Relaxed structures from a DFT study of these cases:
- a top Ti atom (originally bonded to 4 O and 2 F) carrying 2 Cl (the surface has 2 F fewer) on fluorinated anatase TiO2(101), with 10.3 F per nm²
- the reaction TiCl2* + F* + HCl(g) → TiCl3* + HF(g) at a top Ti atom (originally bonded to 4 O and 2 F) on fluorinated anatase TiO2(101), with 10.3 F per nm²
- the reaction TiCl3* + F* → Ti vacancy + TiFCl3(g) at a top Ti atom (originally bonded to 4 O and 2 F) on fluorinated anatase TiO2(101), with 10.3 F per nm²
- the reaction Ti* + 4 F* → Ti vacancy + TiF4(g) at a top Ti atom (originally bonded to 4 O and 2 F) on fluorinated anatase TiO2(101), with 10.3 F per nm²
- the reaction Ti* + 4 F* + 3 HCl(g) → Ti vacancy + TiFCl3(g) + 3 HF(g) at a top Ti atom (originally bonded to 4 O and 2 F) on fluorinated anatase TiO2(101), with 10.3 F per nm²
- the reaction Ti* + 4 F* + 3 SiCl4(g) → Ti vacancy + TiFCl3(g) + 3 SiFCl3(g) at a top Ti atom (originally bonded to 4 O and 2 F) on fluorinated anatase TiO2(101), with 10.3 F per nm²
- a top Ti atom (originally bonded to 4 O and 2 F) carrying 3 Cl (the surface has 3 F fewer) on fluorinated anatase TiO2(101), with 10.3 F per nm²
- the reaction TiCl2* + F* + SiCl4(g) → TiCl3* + SiFCl3(g) at a top Ti atom (originally bonded to 4 O and 2 F) on fluorinated anatase TiO2(101), with 10.3 F per nm²

They can include metastable forms and reference structures, such as a clean host or a free molecule. Learned potentials proposed many of the starting structures, and made any amorphous part.

A slab (Cl3F21O84Ti48), relaxed in r2SCAN+rVV10 with the first 42 atoms held:
156
Lattice="11.3252 0 0 0 10.2475 0 0 0 35" pbc="T T F"
F 3.767 3.546 6.002
F 7.538 3.544 6.002
F 11.314 3.545 6
F 1.879 8.669 6.002
F 5.65 8.667 6.001
F 9.429 8.669 6.001
F 3.764 1.224 7.089
F 7.542 1.224 7.09
F 11.317 1.224 7.089
F 1.877 6.347 7.089
F 5.652 6.347 7.089
F 9.429 6.348 7.089
Ti 3.766 3.128 7.697
Ti 7.542 3.128 7.697
Ti 11.317 3.127 7.695
Ti 1.878 8.25 7.697
Ti 5.652 8.25 7.696
Ti 9.428 8.251 7.696
O 1.878 3.411 7.979
O 5.653 3.412 7.981
O 9.428 3.411 7.98
O 3.765 8.535 7.982
O 7.541 8.535 7.98
O 11.316 8.536 7.98
O 3.765 4.921 8.495
O 7.541 4.921 8.493
O 11.316 4.92 8.493
O 1.878 10.044 8.495
O 5.653 10.044 8.493
O 9.428 10.045 8.494
Ti 3.766 0.142 8.724
Ti 7.541 0.141 8.724
Ti 11.317 0.142 8.724
Ti 1.879 5.265 8.725
Ti 5.654 5.265 8.725
Ti 9.43 5.266 8.725
O 3.767 1.957 9.402
O 7.542 1.957 9.403
O 11.316 1.958 9.403
O 1.879 7.081 9.402
O 5.655 7.081 9.403
O 9.43 7.081 9.403
O 1.875 4.924 10.569
O 5.652 4.926 10.567
O 9.43 4.927 10.569
O 3.767 10.048 10.564
O 7.54 10.049 10.564
O 11.314 10.049 10.569
Ti 3.765 1.686 11.268
Ti 7.544 1.685 11.258
Ti 11.314 1.676 11.264
Ti 1.876 6.795 11.268
Ti 5.655 6.806 11.272
Ti 9.431 6.794 11.268
O 1.877 2.029 11.462
O 5.653 2.03 11.464
O 9.431 2.029 11.462
O 3.765 7.147 11.461
O 11.316 7.147 11.467
O 7.544 7.151 11.465
O 3.765 3.506 12.031
O 7.541 3.508 12.029
O 11.316 3.504 12.035
O 1.878 8.626 12.025
O 5.653 8.628 12.026
O 9.431 8.626 12.036
Ti 1.874 3.857 12.226
Ti 5.656 3.868 12.205
Ti 9.431 3.859 12.235
Ti 3.762 8.982 12.197
Ti 7.546 8.976 12.223
Ti 11.316 8.979 12.226
O 3.749 0.583 12.9
O 7.553 0.599 12.888
O 11.324 0.586 12.911
O 1.876 5.709 12.912
O 5.66 5.715 12.909
O 9.431 5.71 12.915
O 1.873 3.551 14.101
O 5.65 3.559 14.084
O 9.43 3.554 14.101
O -0.001 8.677 14.103
O 3.763 8.668 14.081
O 7.534 8.701 14.096
Ti 7.549 0.316 14.744
Ti 3.766 0.3 14.775
Ti 11.314 0.277 14.78
Ti 1.874 5.399 14.789
Ti 5.664 5.42 14.799
Ti 9.425 5.391 14.794
O 5.655 0.652 14.928
O 1.875 0.628 14.994
O 9.436 0.651 14.956
O 11.316 5.75 14.988
O 3.768 5.772 14.961
O 7.544 5.774 14.979
O 3.761 2.114 15.526
O 7.544 2.129 15.534
O 11.322 2.118 15.54
O 1.873 7.24 15.532
O 9.434 7.24 15.538
O 5.65 7.24 15.57
Ti 5.659 2.482 15.685
Ti 3.762 7.6 15.683
Ti 1.873 2.461 15.755
Ti 9.443 2.457 15.78
Ti 7.557 7.596 15.768
Ti 11.312 7.573 15.76
O 1.908 4.339 16.444
O 5.662 4.321 16.416
O 9.431 4.329 16.446
O 3.787 9.461 16.405
O 7.569 9.539 16.421
O 11.268 9.453 16.451
O 5.631 2.108 17.556
O 9.458 2.142 17.623
O 1.857 2.174 17.623
O 3.681 7.31 17.603
O 11.321 7.281 17.627
O 7.576 7.402 17.597
Ti 7.541 9.097 18.182
Ti 1.88 3.997 18.289
Ti 9.335 3.985 18.293
Ti 5.761 4.147 18.302
Ti 11.282 9.124 18.284
Ti 3.738 9.184 18.258
O 5.67 9.53 18.428
O 7.575 4.032 18.487
O 0.031 4.39 18.511
O 1.86 9.466 18.491
O 3.745 4.343 18.553
O 9.392 9.455 18.587
O 5.628 5.874 18.804
O 3.742 0.734 18.988
F 9.469 5.818 19.033
O 11.305 0.699 19.073
O 7.524 0.783 19.139
Ti 5.674 1.109 19.073
Ti 3.873 6.184 19.126
O 1.913 5.858 19.176
Ti 1.851 1.006 19.325
Ti 0.099 6.117 19.336
Ti 9.402 1.013 19.377
F 1.858 2.885 19.94
F 5.599 2.891 19.896
F 9.554 2.903 19.941
F -0.001 8.043 19.924
O 3.94 8.135 19.953
Cl 7.19 7.859 20.755
F 1.937 0.533 21.014
F 11.218 5.709 21.029
F 9.428 0.59 21.076
Ti 5.039 8.197 21.385
Cl 5.358 0.293 21.461
Cl 4.368 5.827 21.492
F 4.528 8.266 23.054

A slab (Cl3F21O84Ti48), relaxed in r2SCAN+rVV10 with the first 42 atoms held:
156
Lattice="11.3252 0 0 0 10.2475 0 0 0 35" pbc="T T F"
F 3.767 3.546 6.002
F 7.538 3.544 6.002
F 11.314 3.545 6
F 1.879 8.669 6.002
F 5.65 8.667 6.001
F 9.429 8.669 6.001
F 3.764 1.224 7.089
F 7.542 1.224 7.09
F 11.317 1.224 7.089
F 1.877 6.347 7.089
F 5.652 6.347 7.089
F 9.429 6.348 7.089
Ti 3.766 3.128 7.697
Ti 7.542 3.128 7.697
Ti 11.317 3.127 7.695
Ti 1.878 8.25 7.697
Ti 5.652 8.25 7.696
Ti 9.428 8.251 7.696
O 1.878 3.411 7.979
O 5.653 3.412 7.981
O 9.428 3.411 7.98
O 3.765 8.535 7.982
O 7.541 8.535 7.98
O 11.316 8.536 7.98
O 3.765 4.921 8.495
O 7.541 4.921 8.493
O 11.316 4.92 8.493
O 1.878 10.044 8.495
O 5.653 10.044 8.493
O 9.428 10.045 8.494
Ti 3.766 0.142 8.724
Ti 7.541 0.141 8.724
Ti 11.317 0.142 8.724
Ti 1.879 5.265 8.725
Ti 5.654 5.265 8.725
Ti 9.43 5.266 8.725
O 3.767 1.957 9.402
O 7.542 1.957 9.403
O 11.316 1.958 9.403
O 1.879 7.081 9.402
O 5.655 7.081 9.403
O 9.43 7.081 9.403
O 1.879 4.926 10.567
O 5.654 4.927 10.566
O 9.429 4.926 10.566
O 3.768 10.046 10.57
O 7.536 10.047 10.566
O 11.314 10.049 10.569
Ti 3.767 1.674 11.265
Ti 7.543 1.682 11.261
Ti 11.316 1.676 11.263
Ti 1.877 6.798 11.266
Ti 5.652 6.812 11.274
Ti 9.427 6.797 11.267
O 1.879 2.024 11.462
O 5.653 2.024 11.466
O 9.432 2.028 11.46
O 11.316 7.148 11.464
O 3.763 7.152 11.464
O 7.54 7.156 11.466
O 3.769 3.504 12.021
O 7.54 3.507 12.024
O 11.318 3.504 12.027
O 1.876 8.627 12.03
O 5.65 8.628 12.044
O 9.429 8.627 12.033
Ti 1.879 3.852 12.219
Ti 5.653 3.869 12.192
Ti 9.432 3.857 12.223
Ti 3.758 8.982 12.225
Ti 7.544 8.982 12.224
Ti 11.315 8.977 12.222
O 3.752 0.582 12.911
O 7.563 0.6 12.894
O 11.323 0.586 12.913
O 1.877 5.71 12.909
O 5.649 5.715 12.904
O 9.425 5.709 12.906
O 1.888 3.547 14.086
O 5.65 3.562 14.08
O 9.432 3.551 14.089
O 3.746 8.673 14.111
O 7.544 8.706 14.101
O 11.319 8.671 14.095
Ti 3.78 0.277 14.784
Ti 7.546 0.311 14.759
Ti 11.323 0.272 14.778
Ti 1.872 5.399 14.778
Ti 5.656 5.425 14.795
Ti 9.418 5.398 14.785
O 5.657 0.674 14.902
O 1.891 0.603 15.005
O 9.433 0.623 14.99
O 3.76 5.766 14.976
O 7.537 5.776 14.964
O 11.312 5.756 14.968
O 0.002 2.112 15.503
O 3.767 2.117 15.524
O 7.548 2.134 15.53
O 9.426 7.246 15.522
O 1.872 7.233 15.554
O 5.646 7.233 15.561
Ti 1.886 2.447 15.737
Ti 5.659 2.497 15.664
Ti 11.305 7.569 15.745
Ti 9.449 2.455 15.75
Ti 3.756 7.575 15.753
Ti 7.54 7.596 15.756
O 1.864 4.319 16.418
O 5.659 4.336 16.421
O 9.423 4.329 16.425
O 11.321 9.449 16.443
O 7.449 9.542 16.443
O 3.892 9.461 16.461
O 5.626 2.076 17.544
O 1.866 2.147 17.6
O 9.484 2.145 17.6
O 3.708 7.291 17.629
O 11.272 7.279 17.61
O 7.583 7.384 17.577
Ti 7.574 9.068 18.206
Ti 1.857 3.985 18.254
Ti 9.317 3.97 18.267
Ti 5.741 4.197 18.315
Ti 3.744 9.098 18.284
Ti 11.305 9.121 18.273
O 7.556 4.018 18.454
O 3.722 4.302 18.496
O 11.316 4.358 18.504
O 1.898 9.426 18.515
O 9.414 9.479 18.501
O 5.704 9.413 18.794
O 3.783 0.708 19.004
O 5.596 5.83 19.016
F 9.436 5.807 19.017
O 1.856 5.861 19.029
O 0.009 0.683 19.06
O 7.537 0.804 19.076
Ti 5.687 1.169 19.071
Ti 1.894 1.002 19.309
Ti 9.42 1.02 19.33
Ti 0.052 6.101 19.289
Ti 3.782 6.065 19.313
F 1.849 2.878 19.912
F 5.597 2.911 19.896
F 9.521 2.892 19.928
F 11.295 8.037 19.901
O 3.983 8.031 20.018
Cl 7.615 7.963 20.565
Ti 5.443 8.571 20.899
F 1.965 0.556 21.006
F 9.422 0.56 21.024
F 3.703 5.583 21.008
F 11.242 5.715 20.994
Cl 5.459 0.492 21.563
Cl 5.201 7.65 22.844
